Relaxed structures: KTaO3/La0.5Y0.5Al0.25Sc0.75O3 on KTaO3(001)

Each layer is strained to the substrate's lattice, and an alloy is one ordered cell. In a superlattice, the layers' middles were held while the interfaces relaxed.

Bulk La0.5Y0.5Al0.25Sc0.75O3, strained in its (001) plane, started from a⁻a⁻c⁺ tilts (La0.5Y0.5Al0.25Sc0.75O3), relaxed in r2SCAN:
{"group": "P-1", "cell": {"a": 5.643, "b": 5.643, "c": 7.818, "alpha": 90.35, "beta": 90.59, "gamma": 90.0}, "sites": [["Al", "1a", 0, 0, 0], ["La", "2i", 0.0418, 0.5077, 0.7539], ["O", "2i", 0.0464, 0.9126, 0.2363], ["O", "2i", 0.1953, 0.3029, 0.451], ["O", "2i", 0.2023, 0.2754, 0.0472], ["O", "2i", 0.2898, 0.8079, 0.9471], ["O", "2i", 0.3086, 0.8077, 0.5638], ["O", "2i", 0.4785, 0.3816, 0.7513], ["Sc", "1b", 0, 0, 0.5], ["Sc", "1e", 0.5, 0.5, 0], ["Sc", "1h", 0.5, 0.5, 0.5], ["Y", "2i", 0.4469, 0.0101, 0.2392]]}

Bulk La0.5Y0.5Al0.25Sc0.75O3, strained in its (001) plane, started from a⁻a⁻c⁻ tilts (La0.5Y0.5Al0.25Sc0.75O3), relaxed in r2SCAN:
{"group": "P-1", "cell": {"a": 5.643, "b": 5.643, "c": 7.889, "alpha": 90.09, "beta": 90.58, "gamma": 90.0}, "sites": [["Al", "1a", 0, 0, 0], ["La", "2i", 0.0028, 0.4997, 0.7489], ["O", "2i", 0.0257, 0.0794, 0.2327], ["O", "2i", 0.1905, 0.3088, 0.5289], ["O", "2i", 0.2049, 0.7263, 0.0445], ["O", "2i", 0.2912, 0.1889, 0.9557], ["O", "2i", 0.2982, 0.7976, 0.4363], ["O", "2i", 0.4897, 0.6082, 0.7525], ["Sc", "1b", 0, 0, 0.5], ["Sc", "1e", 0.5, 0.5, 0], ["Sc", "1h", 0.5, 0.5, 0.5], ["Y", "2i", 0.4427, 0.0024, 0.2226]]}

A superlattice of the two layers (3 Al, 11 K, 7 La, 72 O, 10 Sc, 11 Ta and 6 Y atoms), relaxed in r2SCAN:
120
Lattice="5.643 0 0 0 5.643 0 0.1535 -0.2621 47.3523" pbc="T T T"
Sc 2.833 2.881 0.035
Ta 5.557 0.03 0.056
O 4.009 1.131 0.082
O 4.51 4.032 0.087
O 0.14 0.027 1.98
O 2.714 2.829 2.08
K 5.642 2.798 2.061
K 2.82 5.609 2.08
Ta 0.018 -0.023 4.041
O 4.245 1.403 3.98
Ta 2.823 2.795 3.982
O 4.245 4.241 3.977
O 1.412 1.398 4.06
O 1.404 4.236 4.055
K 2.828 -0.007 6.004
O 5.625 0 5.996
O 2.839 2.825 6.013
K 5.643 2.816 6.003
Ta 5.643 0 7.98
O 1.411 1.411 7.979
O 4.232 1.411 7.98
Ta 2.821 2.821 7.98
O 1.411 4.232 7.979
O 4.232 4.232 7.98
K 2.822 0 9.975
O 5.644 0 9.975
O 2.821 2.821 9.975
K 5.643 2.821 9.975
Ta 5.643 0 11.97
O 1.411 1.411 11.97
O 4.232 1.411 11.969
Ta 2.821 2.821 11.97
O 1.411 4.232 11.97
O 4.232 4.232 11.969
K 2.821 0 13.965
O 5.642 0 13.965
O 2.822 2.822 13.965
K 5.643 2.822 13.965
O 1.406 1.407 15.94
Ta 2.822 2.82 15.942
O 1.408 4.226 15.942
Ta 5.652 -0.001 15.966
O 4.229 1.407 15.976
O 4.228 4.227 15.978
K 2.815 0.003 17.922
O 2.754 2.803 17.943
K 5.641 2.82 17.935
O 5.699 -0.011 17.958
O 4.217 1.373 19.868
Ta 2.829 2.855 19.931
O 4.226 4.227 19.866
Ta 5.61 0.022 19.987
O 1.451 1.349 20.087
O 1.454 4.259 20.079
O 3.021 2.752 21.835
O 5.395 -0.045 21.916
K 5.664 2.849 22.035
La 2.796 0.098 22.098
O 1.391 1.358 23.644
O 1.629 4.467 23.641
Sc 2.831 2.776 23.921
Al 0.109 -0.056 23.959
O 4.244 1.182 24.158
O 4.53 4.097 24.286
O 0.495 0.216 25.807
Y 5.623 2.512 25.766
La 2.894 5.418 25.792
O 2.194 2.905 25.855
O 4.608 3.842 27.306
O 3.968 1.06 27.424
Sc 5.681 -0.048 27.82
Sc 2.867 2.781 27.813
O 1.754 4.487 28.197
O 1.132 1.688 28.317
La 2.825 0.165 29.789
O 3.543 2.625 29.777
Y 0.11 3.046 29.846
O 5.195 5.302 29.878
O 1.141 1.539 31.303
O 1.611 4.404 31.348
Al 5.702 -0.101 31.717
Sc 2.881 2.721 31.717
O 4.15 1.037 32.086
O 4.62 3.903 32.131
O 0.563 0.142 33.564
Y 5.656 2.402 33.587
La 2.935 5.287 33.641
O 2.224 2.822 33.661
O 4.637 3.766 35.127
O 4.014 0.965 35.243
Sc 5.726 -0.141 35.626
Sc 2.904 2.68 35.626
O 1.794 4.396 36.009
O 1.171 1.595 36.124
La 2.873 0.074 37.61
O 3.584 2.539 37.59
Y 0.152 2.959 37.665
O 5.245 5.219 37.687
O 1.183 1.46 39.108
O 1.652 4.321 39.153
Al 5.743 -0.177 39.508
Sc 2.922 2.64 39.515
O 4.193 0.96 39.884
O 4.658 3.824 39.935
O 0.602 0.061 41.334
Y 5.697 2.323 41.368
O 2.259 2.739 41.447
La 2.971 5.202 41.423
O 4.694 3.661 42.93
O 4.045 0.879 43.024
Sc 5.773 -0.224 43.35
Sc 2.929 2.601 43.404
O 1.846 4.334 43.742
O 1.193 1.519 43.888
La 2.908 0.004 45.368
O 3.561 2.467 45.358
Y 5.77 2.867 45.393
O 5.314 5.161 45.364
O 1.268 1.316 46.895
O 1.649 4.174 46.93
